Relaxed structures: Fm-3m Pt(110) on P-4m2 AlInP2(100) [zincblende (110)]

2 cells of Pt(110) on 1 of AlInP2(100), with [001] along [010]; the film is strained by +2.2% and +1.6% in the plane and −1.9% along its normal. The learned potential PET-MAD placed the film on the substrate, for up to three pairs of terminations. DFT then relaxed up to 6 Å on each side of the interface, with the rest of the substrate held and the rest of the film rigid, and the same atoms of each slab alone.

The interface (Al5In5P10Pt18), relaxed in r2SCAN+rVV10:
38
Lattice="3.9996 0 0 0 5.688 0 0 0 43.2" pbc="T T F"
P 1.995 3.938 6.537
In 3.994 5.266 7.12
Al 2.001 2.82 8.626
P 0 1.528 8.675
P 2.001 4.105 10.668
In 0.002 5.67 10.716
P 0 1.55 12.684
Al 2 2.844 12.684
In 0 0 14.683
P 2 4.138 14.683
P 0 1.55 16.683
Al 2 2.844 16.683
In 0 0 18.683
P 2 4.138 18.683
Al 2.003 2.808 20.626
P 0.004 1.55 20.732
P 2.008 4.232 22.451
In 0.008 0.039 22.772
Al 2.01 3.879 24.738
P 2.018 1.322 25.032
Pt 0.014 5.588 25.533
Pt 0.01 2.763 25.829
Pt 2.009 4.227 27.209
Pt 2.01 1.326 27.316
Pt 0.011 5.602 28.622
Pt 0.011 2.789 28.664
Pt 2.011 1.349 29.988
Pt 2.011 4.202 29.979
Pt 0.012 2.78 31.376
Pt 0.012 5.624 31.376
Pt 2.012 1.357 32.709
Pt 2.012 4.201 32.709
Pt 0.014 2.78 34.049
Pt 0.014 5.624 34.049
Pt 2.02 1.357 35.556
Pt 2.02 4.201 35.556
Pt 0.021 2.778 36.665
Pt 0.021 5.622 36.665

The strained slab of Fm-3m Pt(110) alone (Pt18), relaxed in r2SCAN+rVV10:
18
Lattice="3.9996 0 0 0 5.688 0 0 0 24" pbc="T T F"
Pt 0.03 2.828 6.718
Pt 0.03 5.672 6.718
Pt 2.026 1.399 7.824
Pt 2.026 4.243 7.823
Pt 0.013 2.803 9.336
Pt 0.013 5.647 9.336
Pt 2.01 1.378 10.636
Pt 2.01 4.222 10.636
Pt 0.009 2.803 12.015
Pt 0.009 5.647 12.015
Pt 2.009 1.381 13.348
Pt 2.009 4.224 13.348
Pt 0.011 2.803 14.687
Pt 0.011 5.647 14.687
Pt 2.017 1.38 16.195
Pt 2.017 4.224 16.195
Pt 0.018 2.801 17.303
Pt 0.018 5.645 17.303

The interface (Al5In5P10Pt18), relaxed in r2SCAN+rVV10:
38
Lattice="3.9996 0 0 0 5.688 0 0 0 44.8" pbc="T T F"
P 3.997 1.447 6.997
Al 1.998 2.474 7.671
In 0.002 0.021 9.121
P 2 4.163 9.289
P 0.001 1.526 11.208
Al 2.001 2.829 11.266
In 0 0 13.238
P 2 4.138 13.238
P 0 1.55 15.237
Al 2 2.844 15.237
In 0 0 17.237
P 2 4.138 17.237
P 0 1.55 19.237
Al 2 2.844 19.237
P 2 4.17 21.197
In 0 0.005 21.262
Al 2.002 2.861 23.144
P 0.001 1.562 23.255
P 1.974 3.835 25.31
In 3.991 0.933 25.711
Pt 1.989 2.405 27.015
Pt 1.995 5.285 26.983
Pt 3.99 3.822 28.445
Pt 3.989 0.982 28.48
Pt 1.989 2.399 29.789
Pt 1.99 5.237 29.781
Pt 3.99 0.971 31.16
Pt 3.991 3.815 31.153
Pt 1.991 2.391 32.526
Pt 1.991 5.235 32.526
Pt 3.991 0.969 33.858
Pt 3.991 3.812 33.858
Pt 1.993 2.391 35.198
Pt 1.993 5.235 35.198
Pt 3.999 0.968 36.706
Pt 3.999 3.812 36.706
Pt 2 2.389 37.815
Pt 2 5.233 37.815
